Relaxed structures from a DFT study of NO adsorbed on bare Ta(110)

They can include metastable forms and reference structures, such as a clean host or a free molecule. Learned potentials proposed many of the starting structures, and made any amorphous part.

A slab (NOTa64), relaxed in r2SCAN+rVV10 with the first 32 atoms held:
66
Lattice="11.4097 0 0 -3.8032 10.7572 0 0 0 24" pbc="T T F"
Ta 0.951 1.345 5
Ta 3.803 1.345 5
Ta 6.656 1.345 5
Ta 9.508 1.345 5
Ta 0 4.034 5
Ta 2.852 4.034 5
Ta 5.705 4.034 5
Ta 8.557 4.034 5
Ta -0.951 6.723 5
Ta 1.902 6.723 5
Ta 4.754 6.723 5
Ta 7.606 6.723 5
Ta -1.902 9.412 5
Ta 0.951 9.412 5
Ta 3.803 9.412 5
Ta 6.656 9.412 5
Ta 0 0 7.329
Ta 2.852 0 7.329
Ta 5.705 0 7.329
Ta 8.557 0 7.329
Ta -0.951 2.689 7.329
Ta 1.902 2.689 7.329
Ta 4.754 2.689 7.329
Ta 7.606 2.689 7.329
Ta -1.902 5.379 7.329
Ta 0.951 5.379 7.329
Ta 3.803 5.379 7.329
Ta 6.656 5.379 7.329
Ta -2.852 8.068 7.329
Ta 0 8.068 7.329
Ta 2.852 8.068 7.329
Ta 5.705 8.068 7.329
Ta 0.947 1.348 9.637
Ta 3.8 1.345 9.638
Ta 6.664 1.325 9.649
Ta 9.513 1.333 9.648
Ta 0.015 4.019 9.642
Ta -0.938 6.721 9.64
Ta 1.906 6.729 9.616
Ta -1.912 9.421 9.622
Ta 0.95 9.421 9.644
Ta 3.823 9.409 9.638
Ta 6.651 9.399 9.638
Ta 5.736 4.019 9.702
Ta 8.582 4.017 9.67
Ta 2.875 4.052 9.691
Ta 4.754 6.708 9.659
Ta 7.628 6.708 9.659
Ta 2.799 0.016 11.874
Ta 4.83 2.58 11.895
Ta 7.708 2.557 11.919
Ta -0.89 2.671 11.889
Ta 1.955 2.676 11.863
Ta -1.77 5.367 11.928
Ta 5.745 7.966 11.944
Ta -2.827 8.087 11.85
Ta -0.076 8.131 11.861
Ta 2.794 8.062 11.946
Ta 1.863 10.749 11.909
Ta 4.73 10.702 11.899
Ta 7.569 10.74 11.869
Ta 6.951 5.229 11.961
Ta 1.019 5.41 11.954
Ta 4.023 5.344 12.106
N 2.496 6.327 12.923
O 5.545 6.268 13.042

A slab (NOTa64), relaxed in rev-vdW-DF2 with the first 32 atoms held:
66
Lattice="11.4314 0 0 -3.8105 10.7776 0 0 0 24.0456" pbc="T T F"
Ta 0.953 1.348 5.009
Ta 3.81 1.348 5.009
Ta 6.669 1.348 5.009
Ta 9.526 1.348 5.009
Ta 0 4.042 5.009
Ta 2.857 4.042 5.009
Ta 5.716 4.042 5.009
Ta 8.573 4.042 5.009
Ta -0.953 6.736 5.009
Ta 1.906 6.736 5.009
Ta 4.763 6.736 5.009
Ta 7.621 6.736 5.009
Ta -1.906 9.43 5.009
Ta 0.953 9.43 5.009
Ta 3.81 9.43 5.009
Ta 6.669 9.43 5.009
Ta 0 0 7.343
Ta 2.857 0 7.343
Ta 5.716 0 7.343
Ta 8.573 0 7.343
Ta -0.953 2.694 7.343
Ta 1.906 2.694 7.343
Ta 4.763 2.694 7.343
Ta 7.621 2.694 7.343
Ta -1.906 5.389 7.343
Ta 0.953 5.389 7.343
Ta 3.81 5.389 7.343
Ta 6.669 5.389 7.343
Ta -2.857 8.083 7.343
Ta 0 8.083 7.343
Ta 2.857 8.083 7.343
Ta 5.716 8.083 7.343
Ta 2.854 4.042 9.642
Ta 6.666 9.434 9.643
Ta 0.95 1.349 9.67
Ta 3.811 1.346 9.664
Ta 9.525 1.349 9.659
Ta 6.67 1.352 9.665
Ta -0.002 4.042 9.659
Ta 5.714 4.038 9.678
Ta 8.57 4.045 9.669
Ta -0.957 6.733 9.664
Ta 1.902 6.744 9.692
Ta 4.765 6.735 9.669
Ta 7.624 6.739 9.677
Ta -1.904 9.431 9.664
Ta 0.957 9.428 9.698
Ta 3.801 9.43 9.692
Ta 2.812 0.033 11.906
Ta 8.535 0.038 11.891
Ta 5.668 0.063 11.924
Ta -0.921 2.672 11.9
Ta 1.935 2.742 11.885
Ta 4.796 2.666 11.906
Ta 7.661 2.691 11.914
Ta -1.887 5.353 11.915
Ta 0.904 5.412 11.892
Ta 3.796 5.387 11.944
Ta 6.706 5.364 11.924
Ta -2.819 8.062 11.907
Ta -0.076 8.107 11.924
Ta 5.713 8.098 11.944
Ta 7.586 10.734 11.885
Ta 2.751 8.157 12.005
N 4.138 7.186 13.128
O 5.291 6.352 13.344

A slab (NOTa64), relaxed in vdW-DF2 with the first 32 atoms held:
66
Lattice="11.7143 0 0 -3.9048 11.0444 0 0 0 24.6408" pbc="T T F"
Ta 0.976 1.381 5.133
Ta 3.905 1.381 5.133
Ta 6.834 1.381 5.133
Ta 9.762 1.381 5.133
Ta 0 4.142 5.133
Ta 2.928 4.142 5.133
Ta 5.857 4.142 5.133
Ta 8.786 4.142 5.133
Ta -0.976 6.902 5.133
Ta 1.953 6.902 5.133
Ta 4.881 6.902 5.133
Ta 7.809 6.902 5.133
Ta -1.953 9.663 5.133
Ta 0.976 9.663 5.133
Ta 3.905 9.663 5.133
Ta 6.834 9.663 5.133
Ta 0 0 7.525
Ta 2.928 0 7.525
Ta 5.857 0 7.525
Ta 8.786 0 7.525
Ta -0.976 2.761 7.525
Ta 1.953 2.761 7.525
Ta 4.881 2.761 7.525
Ta 7.809 2.761 7.525
Ta -1.953 5.523 7.525
Ta 0.976 5.523 7.525
Ta 3.905 5.523 7.525
Ta 6.834 5.523 7.525
Ta -2.928 8.283 7.525
Ta 0 8.283 7.525
Ta 2.928 8.283 7.525
Ta 5.857 8.283 7.525
Ta 0.974 1.38 9.881
Ta 3.902 1.386 9.896
Ta 6.827 1.385 9.918
Ta 9.762 1.382 9.896
Ta -0.031 4.134 9.893
Ta 5.837 4.135 9.888
Ta 8.77 4.147 9.908
Ta 2.899 4.155 9.898
Ta -0.973 6.902 9.904
Ta 1.946 6.896 9.928
Ta 7.824 6.904 9.934
Ta -1.922 9.674 9.89
Ta 0.989 9.666 9.912
Ta 3.917 9.673 9.872
Ta 6.851 9.653 9.912
Ta 4.881 6.908 9.997
Ta 2.957 0.059 12.188
Ta 5.811 0.076 12.197
Ta 7.857 2.715 12.182
Ta 10.715 2.702 12.196
Ta 1.898 2.794 12.16
Ta 0.831 5.537 12.22
Ta 9.754 5.473 12.215
Ta 3.65 5.598 12.244
Ta -2.751 8.276 12.216
Ta 0.009 8.331 12.216
Ta -3.849 11.013 12.164
Ta 4.828 2.805 12.258
Ta 6.765 5.38 12.28
Ta 6.124 8.194 12.285
Ta 2.99 8.399 12.292
Ta 4.917 11.003 12.287
N 4.612 9.195 13.214
O 5.154 4.611 13.327

A slab (NOTa64), relaxed in RPBE with the first 32 atoms held:
66
Lattice="11.5683 0 0 -3.8561 10.9067 0 0 0 24.3336" pbc="T T F"
Ta 0.964 1.364 5.069
Ta 3.856 1.364 5.069
Ta 6.748 1.364 5.069
Ta 9.64 1.364 5.069
Ta 0 4.09 5.069
Ta 2.892 4.09 5.069
Ta 5.784 4.09 5.069
Ta 8.676 4.09 5.069
Ta -0.964 6.816 5.069
Ta 1.928 6.816 5.069
Ta 4.82 6.816 5.069
Ta 7.712 6.816 5.069
Ta -1.928 9.543 5.069
Ta 0.964 9.543 5.069
Ta 3.856 9.543 5.069
Ta 6.748 9.543 5.069
Ta 0 0 7.431
Ta 2.892 0 7.431
Ta 5.784 0 7.431
Ta 8.676 0 7.431
Ta -0.964 2.726 7.431
Ta 1.928 2.726 7.431
Ta 4.82 2.726 7.431
Ta 7.712 2.726 7.431
Ta -1.928 5.454 7.431
Ta 0.964 5.454 7.431
Ta 3.856 5.454 7.431
Ta 6.748 5.454 7.431
Ta -2.892 8.18 7.431
Ta 0 8.18 7.431
Ta 2.892 8.18 7.431
Ta 5.784 8.18 7.431
Ta 0.968 1.36 9.771
Ta 3.839 1.376 9.775
Ta 6.738 1.378 9.766
Ta 9.649 1.358 9.758
Ta 0.003 4.09 9.773
Ta 2.891 4.117 9.815
Ta 5.783 4.098 9.767
Ta 8.68 4.09 9.775
Ta -0.983 6.811 9.782
Ta 1.918 6.839 9.844
Ta 4.806 6.821 9.761
Ta 7.701 6.824 9.78
Ta -1.94 9.544 9.787
Ta 6.738 9.537 9.773
Ta 0.94 9.563 9.819
Ta 3.834 9.552 9.803
Ta 8.684 0.026 12.011
Ta 2.871 0.055 12.038
Ta -0.93 2.692 12.03
Ta 7.802 2.669 11.996
Ta 1.9 2.764 12.014
Ta 0.863 5.485 12.049
Ta 8.631 8.133 12.044
Ta 7.705 10.871 12.024
Ta 5.737 0.168 12.073
Ta 4.81 2.817 12.105
Ta 6.74 5.367 12.087
Ta 9.632 5.408 12.055
Ta -0.184 8.208 12.072
Ta 5.671 8.178 12.112
Ta 3.775 5.651 12.228
Ta 2.648 8.402 12.171
N 4.112 7.402 13.128
O 5.193 4.502 13.212

A slab (NOTa64), relaxed in rev-vdW-DF2 with the first 32 atoms held:
66
Lattice="11.4314 0 0 -3.8105 10.7776 0 0 0 24.0456" pbc="T T F"
Ta 0.953 1.348 5.009
Ta 3.81 1.348 5.009
Ta 6.669 1.348 5.009
Ta 9.526 1.348 5.009
Ta 0 4.042 5.009
Ta 2.857 4.042 5.009
Ta 5.716 4.042 5.009
Ta 8.573 4.042 5.009
Ta -0.953 6.736 5.009
Ta 1.906 6.736 5.009
Ta 4.763 6.736 5.009
Ta 7.621 6.736 5.009
Ta -1.906 9.43 5.009
Ta 0.953 9.43 5.009
Ta 3.81 9.43 5.009
Ta 6.669 9.43 5.009
Ta 0 0 7.343
Ta 2.857 0 7.343
Ta 5.716 0 7.343
Ta 8.573 0 7.343
Ta -0.953 2.694 7.343
Ta 1.906 2.694 7.343
Ta 4.763 2.694 7.343
Ta 7.621 2.694 7.343
Ta -1.906 5.389 7.343
Ta 0.953 5.389 7.343
Ta 3.81 5.389 7.343
Ta 6.669 5.389 7.343
Ta -2.857 8.083 7.343
Ta 0 8.083 7.343
Ta 2.857 8.083 7.343
Ta 5.716 8.083 7.343
Ta 7.665 6.791 9.616
Ta -1.911 9.424 9.648
Ta 6.663 9.448 9.639
Ta 3.77 1.305 9.661
Ta 6.636 1.348 9.671
Ta 0.914 1.357 9.668
Ta 9.489 1.366 9.668
Ta -0.005 4.047 9.691
Ta 2.848 4.013 9.708
Ta 5.715 4.047 9.727
Ta 8.572 4.074 9.673
Ta -0.925 6.74 9.654
Ta 1.933 6.719 9.669
Ta 4.792 6.739 9.67
Ta 0.95 9.409 9.659
Ta 3.807 9.427 9.669
Ta 8.579 0.009 11.926
Ta 11.353 0.028 11.878
Ta 7.527 2.748 11.883
Ta 10.363 2.703 11.948
Ta 3.907 5.333 11.868
Ta -1.835 5.407 11.927
Ta 0.94 5.466 11.947
Ta 2.864 8.043 11.921
Ta -2.799 8.139 11.906
Ta 0.049 8.07 11.931
Ta 5.689 8.17 11.91
Ta 1.984 10.692 11.863
Ta 1.661 2.766 11.969
Ta 6.88 5.692 11.996
Ta -1.022 10.74 12.005
Ta 4.524 2.427 12.071
N 5.737 4.041 12.13
O 3.012 1.66 13.132

A slab (NOTa64), relaxed in vdW-DF2 with the first 32 atoms held:
66
Lattice="11.7143 0 0 -3.9048 11.0444 0 0 0 24.6408" pbc="T T F"
Ta 0.976 1.381 5.133
Ta 3.905 1.381 5.133
Ta 6.834 1.381 5.133
Ta 9.762 1.381 5.133
Ta 0 4.142 5.133
Ta 2.928 4.142 5.133
Ta 5.857 4.142 5.133
Ta 8.786 4.142 5.133
Ta -0.976 6.902 5.133
Ta 1.953 6.902 5.133
Ta 4.881 6.902 5.133
Ta 7.809 6.902 5.133
Ta -1.953 9.663 5.133
Ta 0.976 9.663 5.133
Ta 3.905 9.663 5.133
Ta 6.834 9.663 5.133
Ta 0 0 7.525
Ta 2.928 0 7.525
Ta 5.857 0 7.525
Ta 8.786 0 7.525
Ta -0.976 2.761 7.525
Ta 1.953 2.761 7.525
Ta 4.881 2.761 7.525
Ta 7.809 2.761 7.525
Ta -1.953 5.523 7.525
Ta 0.976 5.523 7.525
Ta 3.905 5.523 7.525
Ta 6.834 5.523 7.525
Ta -2.928 8.283 7.525
Ta 0 8.283 7.525
Ta 2.928 8.283 7.525
Ta 5.857 8.283 7.525
Ta 3.865 1.341 9.898
Ta 0.936 1.391 9.908
Ta 6.8 1.383 9.906
Ta 9.721 1.399 9.904
Ta -0.007 4.149 9.937
Ta 5.856 4.149 9.941
Ta 8.782 4.173 9.912
Ta -0.949 6.909 9.894
Ta 1.98 6.887 9.905
Ta 4.909 6.906 9.909
Ta 7.851 6.955 9.859
Ta 0.97 9.643 9.896
Ta -1.961 9.655 9.89
Ta 3.899 9.66 9.911
Ta 6.826 9.682 9.876
Ta 2.917 4.112 9.952
Ta 2.027 10.964 12.149
Ta 8.788 0.017 12.217
Ta 11.631 0.026 12.167
Ta 7.709 2.803 12.162
Ta 10.597 2.763 12.242
Ta -1.884 5.544 12.214
Ta 3.994 5.478 12.152
Ta 0.976 5.617 12.238
Ta 2.934 8.234 12.212
Ta -2.879 8.327 12.2
Ta 0.042 8.288 12.221
Ta 5.833 8.372 12.2
Ta 1.672 2.849 12.257
Ta 7.041 5.821 12.295
Ta -1.044 11.01 12.293
Ta 4.636 2.505 12.366
N 5.877 4.138 12.443
O 3.074 1.728 13.41

A slab (NOTa64), relaxed in RPBE with the first 32 atoms held:
66
Lattice="11.5683 0 0 -3.8561 10.9067 0 0 0 24.3336" pbc="T T F"
Ta 0.964 1.364 5.069
Ta 3.856 1.364 5.069
Ta 6.748 1.364 5.069
Ta 9.64 1.364 5.069
Ta 0 4.09 5.069
Ta 2.892 4.09 5.069
Ta 5.784 4.09 5.069
Ta 8.676 4.09 5.069
Ta -0.964 6.816 5.069
Ta 1.928 6.816 5.069
Ta 4.82 6.816 5.069
Ta 7.712 6.816 5.069
Ta -1.928 9.543 5.069
Ta 0.964 9.543 5.069
Ta 3.856 9.543 5.069
Ta 6.748 9.543 5.069
Ta 0 0 7.431
Ta 2.892 0 7.431
Ta 5.784 0 7.431
Ta 8.676 0 7.431
Ta -0.964 2.726 7.431
Ta 1.928 2.726 7.431
Ta 4.82 2.726 7.431
Ta 7.712 2.726 7.431
Ta -1.928 5.454 7.431
Ta 0.964 5.454 7.431
Ta 3.856 5.454 7.431
Ta 6.748 5.454 7.431
Ta -2.892 8.18 7.431
Ta 0 8.18 7.431
Ta 2.892 8.18 7.431
Ta 5.784 8.18 7.431
Ta 7.756 6.873 9.73
Ta 3.813 1.322 9.771
Ta 0.922 1.373 9.78
Ta 6.713 1.365 9.783
Ta 9.599 1.383 9.782
Ta -0.006 4.096 9.813
Ta 2.882 4.062 9.823
Ta 5.781 4.097 9.844
Ta 8.672 4.123 9.79
Ta -0.937 6.822 9.772
Ta 1.955 6.799 9.784
Ta 4.85 6.821 9.785
Ta -1.936 9.54 9.768
Ta 0.96 9.521 9.771
Ta 3.85 9.54 9.788
Ta 6.741 9.563 9.753
Ta 11.482 0.034 12.01
Ta 7.597 2.782 12.016
Ta 3.959 5.399 12.002
Ta -2.843 8.229 12.041
Ta 5.76 8.266 12.043
Ta 2.002 10.823 11.991
Ta 8.676 0.016 12.061
Ta 10.474 2.734 12.084
Ta 1.676 2.798 12.104
Ta -1.861 5.472 12.059
Ta 0.956 5.536 12.081
Ta 6.952 5.747 12.124
Ta 2.897 8.134 12.055
Ta 0.046 8.179 12.061
Ta -1.036 10.887 12.141
Ta 4.57 2.467 12.205
N 5.796 4.087 12.305
O 3.049 1.696 13.275
